Relaxed structures from a DFT study of COOH adsorbed on Si-terminated tetragonal MoSi2(112)

They can include metastable forms and reference structures, such as a clean host or a free molecule. Learned potentials proposed many of the starting structures, and made any amorphous part.

A slab (CHMo24O2Si60), relaxed in rev-vdW-DF2 with the first 48 atoms held:
88
Lattice="12.8556 0 0 -3.222 9.6417 0 0 0 25" pbc="T T F"
Si 3.178 3.18 6
Si 9.606 3.18 6
Si -0.039 6.394 6
Si 6.389 6.394 6
Si 3.172 9.608 6
Si 9.6 9.608 6
Si 5.609 2.397 6.673
Si 12.036 2.397 6.673
Si 2.392 5.611 6.673
Si 8.82 5.611 6.673
Si -0.825 8.825 6.673
Si 5.603 8.825 6.673
Mo 1.581 1.583 7.321
Mo 8.009 1.583 7.321
Mo 4.793 4.797 7.321
Mo 11.22 4.797 7.321
Mo 1.576 8.011 7.321
Mo 8.004 8.011 7.321
Si 3.982 0.769 7.968
Si 10.41 0.769 7.968
Si 0.765 3.983 7.968
Si 7.193 3.983 7.968
Si 3.977 7.197 7.968
Si 10.404 7.197 7.968
Si 3.196 3.199 8.641
Si 9.624 3.199 8.641
Si -0.02 6.413 8.641
Si 6.407 6.413 8.641
Si 3.191 9.627 8.641
Si 9.619 9.627 8.641
Mo 5.597 2.385 9.289
Mo 12.024 2.385 9.289
Mo 2.38 5.599 9.289
Mo 8.808 5.599 9.289
Mo -0.836 8.813 9.289
Mo 5.591 8.813 9.289
Si 1.57 1.571 9.937
Si 7.997 1.571 9.937
Si 4.781 4.785 9.937
Si 11.209 4.785 9.937
Si 1.564 7.999 9.937
Si 7.992 7.999 9.937
Si 4 0.787 10.609
Si 10.428 0.787 10.609
Si 0.784 4.001 10.609
Si 7.212 4.001 10.609
Si 3.995 7.215 10.609
Si 10.423 7.215 10.609
Mo 3.19 3.2 11.268
Mo 9.613 3.191 11.262
Mo -0.027 6.401 11.261
Mo 6.384 6.405 11.282
Mo 3.19 9.598 11.273
Mo 9.613 9.613 11.257
Si 12.04 2.403 11.84
Si 2.386 5.641 11.82
Si 5.615 2.4 11.857
Si 8.816 5.618 11.856
Si -0.815 8.827 11.851
Si 5.593 8.825 11.895
Si 1.584 1.557 12.716
Si 8.039 1.569 12.729
Si 4.8 4.773 12.744
Si 11.226 4.78 12.72
Si 8.031 8.011 12.706
Si 1.582 7.977 12.782
Mo 10.482 0.832 13.143
Mo 4.03 0.803 13.166
Mo 0.791 4.014 13.152
Mo 7.239 4.024 13.176
Mo -2.405 7.239 13.172
Mo 4.018 7.234 13.304
Si 3.235 9.598 13.848
Si 3.214 3.086 13.856
Si 9.652 3.138 13.865
Si 0.001 6.351 13.863
Si 6.448 6.357 13.871
Si -3.198 9.587 13.859
Si -0.608 2.313 14.313
Si 5.86 2.282 14.347
Si 2.613 5.335 14.269
Si 9.092 5.486 14.331
Si -0.601 8.73 14.336
Si 6.039 8.727 14.399
C 3.738 6.917 15.493
O 2.953 5.921 15.877
H 4.831 8.26 16.24
O 4.191 7.554 16.55

A slab (CHMo24O2Si60), relaxed in rev-vdW-DF2 with the first 48 atoms held:
88
Lattice="12.8556 0 0 -3.222 9.6417 0 0 0 25" pbc="T T F"
Si 3.178 3.18 6
Si 9.606 3.18 6
Si -0.039 6.394 6
Si 6.389 6.394 6
Si 3.172 9.608 6
Si 9.6 9.608 6
Si 5.609 2.397 6.673
Si 12.036 2.397 6.673
Si 2.392 5.611 6.673
Si 8.82 5.611 6.673
Si -0.825 8.825 6.673
Si 5.603 8.825 6.673
Mo 1.581 1.583 7.321
Mo 8.009 1.583 7.321
Mo 4.793 4.797 7.321
Mo 11.22 4.797 7.321
Mo 1.576 8.011 7.321
Mo 8.004 8.011 7.321
Si 3.982 0.769 7.968
Si 10.41 0.769 7.968
Si 0.765 3.983 7.968
Si 7.193 3.983 7.968
Si 3.977 7.197 7.968
Si 10.404 7.197 7.968
Si 3.196 3.199 8.641
Si 9.624 3.199 8.641
Si -0.02 6.413 8.641
Si 6.407 6.413 8.641
Si 3.191 9.627 8.641
Si 9.619 9.627 8.641
Mo 5.597 2.385 9.289
Mo 12.024 2.385 9.289
Mo 2.38 5.599 9.289
Mo 8.808 5.599 9.289
Mo -0.836 8.813 9.289
Mo 5.591 8.813 9.289
Si 1.57 1.571 9.937
Si 7.997 1.571 9.937
Si 4.781 4.785 9.937
Si 11.209 4.785 9.937
Si 1.564 7.999 9.937
Si 7.992 7.999 9.937
Si 4 0.787 10.609
Si 10.428 0.787 10.609
Si 0.784 4.001 10.609
Si 7.212 4.001 10.609
Si 3.995 7.215 10.609
Si 10.423 7.215 10.609
Mo 3.194 3.171 11.271
Mo 9.612 3.183 11.262
Mo -0.027 6.414 11.274
Mo 6.398 6.4 11.265
Mo 3.169 9.62 11.302
Mo 9.611 9.614 11.263
Si 5.588 2.418 11.846
Si 8.82 5.618 11.843
Si -0.839 8.854 11.816
Si 12.046 2.397 11.857
Si 2.4 5.608 11.865
Si 5.602 8.822 11.864
Si 8.067 1.575 12.665
Si 4.817 4.784 12.731
Si 11.224 4.766 12.714
Si 1.585 7.979 12.723
Si 8.015 7.993 12.72
Si 1.58 1.55 12.777
Mo 10.457 0.812 13.175
Mo 0.814 4.016 13.168
Mo 7.263 4.043 13.166
Mo 4.024 7.229 13.177
Mo 10.431 7.227 13.163
Mo 4.025 0.818 13.299
Si 3.237 3.177 13.838
Si 9.666 3.152 13.864
Si 0 6.289 13.862
Si 6.434 6.347 13.868
Si 3.233 9.52 13.893
Si 9.643 9.569 13.866
Si 6.077 2.219 14.273
Si 9.069 5.506 14.319
Si -0.572 8.535 14.26
Si 5.917 8.674 14.347
Si -0.599 2.306 14.354
Si 2.652 5.487 14.371
C 3.757 0.538 15.429
O -0.2 9.165 15.873
O 4.237 1.279 16.431
H 3.95 0.885 17.287

A slab (CHMo24O2Si60), relaxed in rev-vdW-DF2 with the first 48 atoms held:
88
Lattice="12.8556 0 0 -3.222 9.6417 0 0 0 25" pbc="T T F"
Si 3.178 3.18 6
Si 9.606 3.18 6
Si -0.039 6.394 6
Si 6.389 6.394 6
Si 3.172 9.608 6
Si 9.6 9.608 6
Si 5.609 2.397 6.673
Si 12.036 2.397 6.673
Si 2.392 5.611 6.673
Si 8.82 5.611 6.673
Si -0.825 8.825 6.673
Si 5.603 8.825 6.673
Mo 1.581 1.583 7.321
Mo 8.009 1.583 7.321
Mo 4.793 4.797 7.321
Mo 11.22 4.797 7.321
Mo 1.576 8.011 7.321
Mo 8.004 8.011 7.321
Si 3.982 0.769 7.968
Si 10.41 0.769 7.968
Si 0.765 3.983 7.968
Si 7.193 3.983 7.968
Si 3.977 7.197 7.968
Si 10.404 7.197 7.968
Si 3.196 3.199 8.641
Si 9.624 3.199 8.641
Si -0.02 6.413 8.641
Si 6.407 6.413 8.641
Si 3.191 9.627 8.641
Si 9.619 9.627 8.641
Mo 5.597 2.385 9.289
Mo 12.024 2.385 9.289
Mo 2.38 5.599 9.289
Mo 8.808 5.599 9.289
Mo -0.836 8.813 9.289
Mo 5.591 8.813 9.289
Si 1.57 1.571 9.937
Si 7.997 1.571 9.937
Si 4.781 4.785 9.937
Si 11.209 4.785 9.937
Si 1.564 7.999 9.937
Si 7.992 7.999 9.937
Si 4 0.787 10.609
Si 10.428 0.787 10.609
Si 0.784 4.001 10.609
Si 7.212 4.001 10.609
Si 3.995 7.215 10.609
Si 10.423 7.215 10.609
Mo 3.19 3.19 11.261
Mo 9.614 3.194 11.26
Mo -0.029 6.403 11.263
Mo 6.401 6.405 11.263
Mo 3.184 9.617 11.263
Mo 9.618 9.615 11.256
Si 5.608 2.404 11.845
Si 12.041 2.402 11.844
Si 2.388 5.618 11.846
Si 8.817 5.618 11.843
Si -0.829 8.833 11.846
Si 5.608 8.828 11.852
Si 1.589 1.57 12.735
Si 8.028 1.564 12.739
Si 4.806 4.784 12.726
Si 11.226 4.782 12.726
Si 1.586 7.997 12.728
Si 8.004 8.009 12.751
Mo 10.448 0.798 13.147
Mo 4.027 0.806 13.168
Mo 0.806 4.02 13.174
Mo 7.235 4.024 13.174
Mo -2.415 7.232 13.168
Mo 4.014 7.231 13.165
Si 3.22 3.143 13.859
Si 9.644 3.139 13.864
Si -0.001 6.357 13.862
Si 6.411 6.382 13.857
Si 3.231 9.564 13.859
Si 9.634 9.579 13.86
Si -0.665 2.316 14.307
Si 5.839 2.287 14.312
Si 2.629 5.506 14.312
Si 9.011 5.526 14.312
Si -0.606 8.721 14.314
Si 5.804 8.728 14.434
C 5.777 8.639 16.38
O 8.383 0.059 16.97
O 6.287 7.739 17.016
H 5.222 9.564 17.943

A slab (CHMo24O2Si60), relaxed in rev-vdW-DF2 with the first 48 atoms held:
88
Lattice="12.8556 0 0 -3.222 9.6417 0 0 0 25" pbc="T T F"
Si 3.178 3.18 6
Si 9.606 3.18 6
Si -0.039 6.394 6
Si 6.389 6.394 6
Si 3.172 9.608 6
Si 9.6 9.608 6
Si 5.609 2.397 6.673
Si 12.036 2.397 6.673
Si 2.392 5.611 6.673
Si 8.82 5.611 6.673
Si -0.825 8.825 6.673
Si 5.603 8.825 6.673
Mo 1.581 1.583 7.321
Mo 8.009 1.583 7.321
Mo 4.793 4.797 7.321
Mo 11.22 4.797 7.321
Mo 1.576 8.011 7.321
Mo 8.004 8.011 7.321
Si 3.982 0.769 7.968
Si 10.41 0.769 7.968
Si 0.765 3.983 7.968
Si 7.193 3.983 7.968
Si 3.977 7.197 7.968
Si 10.404 7.197 7.968
Si 3.196 3.199 8.641
Si 9.624 3.199 8.641
Si -0.02 6.413 8.641
Si 6.407 6.413 8.641
Si 3.191 9.627 8.641
Si 9.619 9.627 8.641
Mo 5.597 2.385 9.289
Mo 12.024 2.385 9.289
Mo 2.38 5.599 9.289
Mo 8.808 5.599 9.289
Mo -0.836 8.813 9.289
Mo 5.591 8.813 9.289
Si 1.57 1.571 9.937
Si 7.997 1.571 9.937
Si 4.781 4.785 9.937
Si 11.209 4.785 9.937
Si 1.564 7.999 9.937
Si 7.992 7.999 9.937
Si 4 0.787 10.609
Si 10.428 0.787 10.609
Si 0.784 4.001 10.609
Si 7.212 4.001 10.609
Si 3.995 7.215 10.609
Si 10.423 7.215 10.609
Mo 3.188 3.189 11.263
Mo 9.618 3.192 11.264
Mo -0.02 6.401 11.256
Mo 6.4 6.403 11.263
Mo 3.185 9.618 11.261
Mo 9.608 9.621 11.26
Si 5.605 2.403 11.846
Si 12.034 2.405 11.844
Si 2.387 5.62 11.846
Si -0.82 8.83 11.843
Si 5.602 8.833 11.844
Si 8.824 5.615 11.851
Si 1.588 1.567 12.725
Si 8.023 1.57 12.727
Si 4.804 4.784 12.726
Si 1.585 7.997 12.734
Si 8.021 7.989 12.738
Si 11.221 4.796 12.751
Mo -2.413 7.225 13.147
Mo 4.023 0.806 13.173
Mo 10.452 0.81 13.174
Mo 0.803 4.018 13.168
Mo 7.229 4.018 13.164
Mo 4.022 7.234 13.168
Si 3.216 3.141 13.862
Si 9.63 3.171 13.855
Si 6.446 6.344 13.866
Si -0.004 6.362 13.86
Si 3.216 9.569 13.86
Si 9.639 9.561 13.864
Si -0.615 2.301 14.311
Si 5.847 2.292 14.312
Si 2.62 5.502 14.313
Si -0.66 8.735 14.306
Si 5.847 8.704 14.307
Si 9.013 5.518 14.434
C 8.796 5.652 16.364
O 7.897 6.266 16.903
O 9.782 5.025 17.065
H 9.598 5.177 18.02

A slab (CHMo24O2Si60), relaxed in rev-vdW-DF2 with the first 48 atoms held:
88
Lattice="12.8556 0 0 -3.222 9.6417 0 0 0 25" pbc="T T F"
Si 3.178 3.18 6
Si 9.606 3.18 6
Si -0.039 6.394 6
Si 6.389 6.394 6
Si 3.172 9.608 6
Si 9.6 9.608 6
Si 5.609 2.397 6.673
Si 12.036 2.397 6.673
Si 2.392 5.611 6.673
Si 8.82 5.611 6.673
Si -0.825 8.825 6.673
Si 5.603 8.825 6.673
Mo 1.581 1.583 7.321
Mo 8.009 1.583 7.321
Mo 4.793 4.797 7.321
Mo 11.22 4.797 7.321
Mo 1.576 8.011 7.321
Mo 8.004 8.011 7.321
Si 3.982 0.769 7.968
Si 10.41 0.769 7.968
Si 0.765 3.983 7.968
Si 7.193 3.983 7.968
Si 3.977 7.197 7.968
Si 10.404 7.197 7.968
Si 3.196 3.199 8.641
Si 9.624 3.199 8.641
Si -0.02 6.413 8.641
Si 6.407 6.413 8.641
Si 3.191 9.627 8.641
Si 9.619 9.627 8.641
Mo 5.597 2.385 9.289
Mo 12.024 2.385 9.289
Mo 2.38 5.599 9.289
Mo 8.808 5.599 9.289
Mo -0.836 8.813 9.289
Mo 5.591 8.813 9.289
Si 1.57 1.571 9.937
Si 7.997 1.571 9.937
Si 4.781 4.785 9.937
Si 11.209 4.785 9.937
Si 1.564 7.999 9.937
Si 7.992 7.999 9.937
Si 4 0.787 10.609
Si 10.428 0.787 10.609
Si 0.784 4.001 10.609
Si 7.212 4.001 10.609
Si 3.995 7.215 10.609
Si 10.423 7.215 10.609
Mo 3.171 9.614 11.244
Mo 3.187 3.185 11.257
Mo 9.618 3.199 11.26
Mo -0.032 6.402 11.257
Mo 6.406 6.408 11.276
Mo 9.614 9.615 11.26
Si 5.623 2.389 11.843
Si 12.047 2.396 11.839
Si 2.393 5.607 11.843
Si 8.825 5.607 11.845
Si -0.814 8.822 11.848
Si 5.583 8.851 11.826
Si 1.58 1.587 12.742
Si 4.784 4.803 12.733
Si 11.219 4.802 12.726
Si 1.571 8.016 12.72
Si 8.014 8.013 12.704
Si 7.972 1.531 12.84
Mo 4.021 7.248 13.146
Mo 4.038 0.806 13.183
Mo 10.446 0.801 13.167
Mo 0.811 4.021 13.177
Mo 7.229 4.029 13.168
Mo -2.412 7.241 13.174
Si 3.183 3.23 13.846
Si -0.041 6.433 13.85
Si 9.586 3.19 13.853
Si 6.4 6.419 13.875
Si 9.581 9.638 13.857
Si 3.138 9.582 13.999
Si 5.591 2.515 14.309
Si 11.995 2.527 14.304
Si 8.84 5.687 14.322
Si 2.377 5.773 14.322
Si -0.877 8.99 14.333
Si 5.709 8.815 14.362
C 3.715 9.471 15.842
O 4.934 9.1 16.038
H 5.373 0.445 16.668
O 6.275 0.161 16.938
